Relaxed surfaces of TiCuSn (P63mc)

Miller indices refer to the conventional cell with roughly a = 4.4 Å, c = 6.0 Å. A slab's termination, or an adsorbate's site, needn't be the most stable one. Unless it was free, the lattice is the bulk crystal's, which may come from another functional.

A (0001) slab with N added as an adsorbate (16 Cu, 1 N, 16 Sn and 16 Ti atoms), relaxed in RPBE with the first 34 atoms held:
49
Lattice="4.4573 7.7202 0 -4.4573 7.7202 0 0 0 26.9749" pbc="T T F"
Ti -2.229 11.487 6.529
Ti 2.229 11.487 6.529
Sn 0 5.259 7.282
Sn -2.229 8.912 7.333
Sn 2.229 8.912 7.333
Sn 0 12.979 7.282
Cu 0 2.6 7.974
Cu -2.229 6.404 8.005
Cu 2.229 6.404 8.005
Cu 0 10.321 7.974
Ti 0 0 9.169
Ti -2.229 3.86 9.169
Ti 2.229 3.86 9.169
Ti 0 7.72 9.169
Sn 0 2.573 10.667
Sn -2.229 6.434 10.667
Sn 2.229 6.434 10.667
Sn 0 10.294 10.667
Cu 0 5.147 10.944
Cu -2.229 9.007 10.944
Cu 2.229 9.007 10.944
Cu 0 12.867 10.944
Ti 0 0 12.237
Ti -2.229 3.86 12.237
Ti 2.229 3.86 12.237
Ti 0 7.72 12.237
Sn 0 5.147 13.736
Sn -2.229 9.007 13.736
Sn 2.229 9.007 13.736
Sn 0 12.867 13.736
Cu 0 2.573 14.012
Cu -2.229 6.434 14.012
Cu 2.229 6.434 14.012
Cu 0 10.294 14.012
Ti 0.012 7.741 15.347
Ti 4.443 7.74 15.347
Ti 2.229 11.531 15.303
Ti 2.228 3.885 15.352
Cu -2.23 9.009 16.374
Cu 0.154 5.21 16.516
Cu 2.228 9.041 16.482
Cu -0.156 12.931 16.515
Sn -2.229 6.199 16.822
Sn -0.015 2.66 17.063
Sn 0.014 10.382 17.058
Sn 2.227 6.569 17.378
Ti -3.775 7.946 18.336
Ti -0.665 7.943 18.326
N -2.218 8.373 19.173

A (0001) slab with N added as an adsorbate (16 Cu, 1 N, 16 Sn and 16 Ti atoms), relaxed in RPBE with the first 34 atoms held:
49
Lattice="4.4573 7.7202 0 -4.4573 7.7202 0 0 0 26.9749" pbc="T T F"
Ti -2.229 11.487 6.529
Ti 2.229 11.487 6.529
Sn 0 5.259 7.282
Sn -2.229 8.912 7.333
Sn 2.229 8.912 7.333
Sn 0 12.979 7.282
Cu 0 2.6 7.974
Cu -2.229 6.404 8.005
Cu 2.229 6.404 8.005
Cu 0 10.321 7.974
Ti 0 0 9.169
Ti -2.229 3.86 9.169
Ti 2.229 3.86 9.169
Ti 0 7.72 9.169
Sn 0 2.573 10.667
Sn -2.229 6.434 10.667
Sn 2.229 6.434 10.667
Sn 0 10.294 10.667
Cu 0 5.147 10.944
Cu -2.229 9.007 10.944
Cu 2.229 9.007 10.944
Cu 0 12.867 10.944
Ti 0 0 12.237
Ti -2.229 3.86 12.237
Ti 2.229 3.86 12.237
Ti 0 7.72 12.237
Sn 0 5.147 13.736
Sn -2.229 9.007 13.736
Sn 2.229 9.007 13.736
Sn 0 12.867 13.736
Cu 0 2.573 14.012
Cu -2.229 6.434 14.012
Cu 2.229 6.434 14.012
Cu 0 10.294 14.012
Ti -2.229 11.515 15.326
Ti -2.229 3.902 15.369
Ti -4.436 7.732 15.386
Ti -0.022 7.732 15.386
Cu 2.229 9.071 16.418
Cu -2.228 9.021 16.521
Cu -0.137 5.215 16.552
Cu 0.138 12.935 16.552
Sn 2.229 6.267 16.709
Sn 0.022 2.676 17.104
Sn -0.021 10.397 17.104
Sn -2.229 6.534 17.433
Ti 0.439 7.874 18.2
Ti 4.018 7.874 18.2
N 2.229 7.553 18.735

A (0001) slab with N added as an adsorbate (16 Cu, 1 N, 16 Sn and 16 Ti atoms), relaxed in RPBE with the first 34 atoms held:
49
Lattice="4.4573 7.7202 0 -4.4573 7.7202 0 0 0 26.9749" pbc="T T F"
Ti 0 0.095 6.524
Ti 0 7.816 6.524
Sn 0 2.671 7.377
Sn -2.229 6.353 7.351
Sn 2.229 6.353 7.351
Sn 0 10.391 7.377
Cu 0 5.182 8.005
Cu -2.229 9.002 7.968
Cu 2.229 9.002 7.968
Cu 0 12.902 8.005
Ti 0 0 9.169
Ti -2.229 3.86 9.169
Ti 2.229 3.86 9.169
Ti 0 7.72 9.169
Cu 0 2.573 10.462
Cu -2.229 6.434 10.462
Cu 2.229 6.434 10.462
Cu 0 10.294 10.462
Sn 0 5.147 10.739
Sn -2.229 9.007 10.739
Sn 2.229 9.007 10.739
Sn 0 12.867 10.739
Ti 0 0 12.237
Ti -2.229 3.86 12.237
Ti 2.229 3.86 12.237
Ti 0 7.72 12.237
Cu 0 5.147 13.531
Cu -2.229 9.007 13.531
Cu 2.229 9.007 13.531
Cu 0 12.867 13.531
Sn 0 2.573 13.808
Sn -2.229 6.434 13.808
Sn 2.229 6.434 13.808
Sn 0 10.294 13.808
Ti 0 0.104 15.348
Ti -2.174 3.835 15.393
Ti 2.174 3.835 15.393
Ti 0 7.693 15.385
Cu 0 10.215 16.429
Cu 0 2.574 16.527
Cu -2.1 6.384 16.528
Cu 2.1 6.384 16.528
Sn 0 12.98 16.578
Sn -2.258 8.912 17.191
Sn 2.258 8.912 17.191
Sn 0 5.073 17.469
Ti -1.8 11.458 18.195
Ti 1.8 11.458 18.195
N 0 11.831 18.658

A (0001) slab (16 Cu, 16 Sn and 16 Ti atoms), relaxed in RPBE with the first 34 atoms held:
48
Lattice="4.4573 7.7202 0 -4.4573 7.7202 0 0 0 26.9749" pbc="T T F"
Ti -2.229 11.487 6.529
Ti 2.229 11.487 6.529
Sn 0 5.259 7.282
Sn -2.229 8.912 7.333
Sn 2.229 8.912 7.333
Sn 0 12.979 7.282
Cu 0 2.6 7.974
Cu -2.229 6.404 8.005
Cu 2.229 6.404 8.005
Cu 0 10.321 7.974
Ti 0 0 9.169
Ti -2.229 3.86 9.169
Ti 2.229 3.86 9.169
Ti 0 7.72 9.169
Sn 0 2.573 10.667
Sn -2.229 6.434 10.667
Sn 2.229 6.434 10.667
Sn 0 10.294 10.667
Cu 0 5.147 10.944
Cu -2.229 9.007 10.944
Cu 2.229 9.007 10.944
Cu 0 12.867 10.944
Ti 0 0 12.237
Ti -2.229 3.86 12.237
Ti 2.229 3.86 12.237
Ti 0 7.72 12.237
Sn 0 5.147 13.736
Sn -2.229 9.007 13.736
Sn 2.229 9.007 13.736
Sn 0 12.867 13.736
Cu 0 2.573 14.012
Cu -2.229 6.434 14.012
Cu 2.229 6.434 14.012
Cu 0 10.294 14.012
Ti -2.229 3.866 15.332
Ti 2.229 3.866 15.334
Ti 0.001 7.714 15.349
Ti -0.001 15.434 15.349
Cu 0.004 5.178 16.481
Cu -2.229 9.002 16.517
Cu 2.229 9.005 16.519
Cu -0.004 12.899 16.481
Sn 0 2.668 17.116
Sn -2.229 6.35 17.137
Sn 0 10.388 17.115
Sn 2.229 6.359 17.15
Ti 0.007 0.094 17.98
Ti -0.007 7.814 17.98
